Relaxed crystal structures

Cu2HgSe3 (Cc), relaxed in r2SCAN+rVV10:
{"group": "Cc", "cell": {"a": 6.895, "b": 12.02, "c": 6.843, "beta": 108.79}, "sites": [["Cu", "4a", 0, 0.0821, 0], ["Cu", "4a", 0.0062, 0.245, 0.4979], ["Hg", "4a", 0.0091, 0.4139, 0.0194], ["Se", "4a", 0.359, 0.1012, 0.1087], ["Se", "4a", 0.3637, 0.2688, 0.6373], ["Se", "4a", 0.4125, 0.4182, 0.1387]]}

Cu2HgSe3 (R3m), relaxed in r2SCAN+rVV10:
{"group": "R3m", "cell": {"a": 4.071, "c": 28.415}, "sites": [["Cu", "3a", 0, 0, 0.3559], ["Cu", "3a", 0, 0, 0.0996], ["Hg", "3a", 0, 0, 0.5392], ["Se", "3a", 0, 0, 0.0083], ["Se", "3a", 0, 0, 0.4466], ["Se", "3a", 0, 0, 0.9154]]}

Cu2HgSe3 (R3m), relaxed in r2SCAN+rVV10:
{"group": "R3m", "cell": {"a": 4.087, "c": 28.058}, "sites": [["Cu", "3a", 0, 0, 0.3549], ["Cu", "3a", 0, 0, 0.7754], ["Hg", "3a", 0, 0, 0.5382], ["Se", "3a", 0, 0, 0.0049], ["Se", "3a", 0, 0, 0.4445], ["Se", "3a", 0, 0, 0.9169]]}

AgCuHgSiSe4 (Pc), relaxed in r2SCAN+rVV10:
{"group": "Pn", "cell": {"a": 8.093, "b": 6.955, "c": 6.738, "beta": 89.69}, "sites": [["Ag", "2a", 0.2397, 0.1735, 0], ["Cu", "2a", 0.7454, 0.1833, -0.0123], ["Hg", "2a", -0.0148, 0.3556, 0.4832], ["Si", "2a", -0.0109, 0.677, 0.979], ["Se", "2a", 0.979, 0.3629, 0.8794], ["Se", "2a", 0.0059, 0.7012, 0.3178], ["Se", "2a", 0.2616, 0.1498, 0.3824], ["Se", "2a", 0.7154, 0.1749, 0.3406]]}
